Relaxed structures: Im-3m Fe(110) on Fm-3m Co2FeAl(110)

4 cells of Fe(110) on 1 of Co2FeAl(110), with [1-10] along [1-10]; the film is strained by −1.2% and −1.2% in the plane and +1.3% along its normal. The learned potential PET-MAD placed the film on the substrate, for up to three pairs of terminations. DFT then relaxed up to 6 Å on each side of the interface, with the rest of the substrate held and the rest of the film rigid, and the same atoms of each slab alone.

The interface (Al6Co12Fe30), relaxed in r2SCAN+rVV10:
48
Lattice="3.9907 0 0 0 5.6437 0 0 0 35.84" pbc="T T F"
Al 1.995 0 6.817
Co 0 1.411 6.817
Fe 1.995 2.822 6.817
Co 0 4.233 6.817
Fe 0 0 8.813
Co 1.995 1.411 8.813
Al 0 2.822 8.813
Co 1.995 4.233 8.813
Al 1.995 0 10.808
Co 0 1.411 10.808
Fe 1.995 2.822 10.808
Co 0 4.233 10.808
Fe 0 0 12.804
Co 1.996 1.413 12.805
Al 0 2.822 12.798
Co 1.996 4.231 12.805
Al 1.996 0 14.791
Co 0 1.412 14.796
Fe 1.996 2.822 14.806
Co 0 4.232 14.796
Fe 0.001 0 16.777
Co 1.996 1.385 16.832
Al 0.001 2.822 16.777
Co 1.996 4.26 16.832
Fe 1.997 0 18.815
Fe 1.997 2.822 18.77
Fe 0.002 1.396 18.872
Fe 0.002 4.248 18.872
Fe 0.002 0 20.887
Fe 1.997 1.417 20.857
Fe 0.002 2.822 20.865
Fe 1.997 4.227 20.857
Fe 1.997 0.001 22.904
Fe 0.002 1.413 22.895
Fe 1.997 2.822 22.901
Fe 0.002 4.231 22.895
Fe 0.002 0.001 24.939
Fe 1.998 1.411 24.939
Fe 0.002 2.822 24.939
Fe 1.998 4.233 24.939
Fe 1.998 0.001 26.983
Fe 0.002 1.411 26.983
Fe 1.998 2.822 26.983
Fe 0.002 4.233 26.983
Fe 0.002 0.001 29.027
Fe 1.998 1.411 29.027
Fe 0.002 2.822 29.027
Fe 1.998 4.233 29.027

The strained slab of Im-3m Fe(110) alone (Fe24), relaxed in r2SCAN+rVV10:
24
Lattice="3.9907 0 0 0 5.6437 0 0 0 24" pbc="T T F"
Fe 2 0.003 6.901
Fe 0.004 1.414 6.901
Fe 2 2.825 6.901
Fe 0.004 4.236 6.901
Fe 0.004 0.003 8.926
Fe 2 1.414 8.926
Fe 0.004 2.825 8.926
Fe 2 4.236 8.926
Fe 2 0.003 10.971
Fe 0.004 1.414 10.971
Fe 2 2.825 10.971
Fe 0.004 4.236 10.971
Fe 0.004 0.003 13.022
Fe 2 1.414 13.022
Fe 0.004 2.825 13.022
Fe 2 4.236 13.022
Fe 2 0.003 15.067
Fe 0.004 1.414 15.067
Fe 2 2.825 15.067
Fe 0.004 4.236 15.067
Fe 0.004 0.003 17.111
Fe 2 1.414 17.111
Fe 0.004 2.825 17.111
Fe 2 4.236 17.111
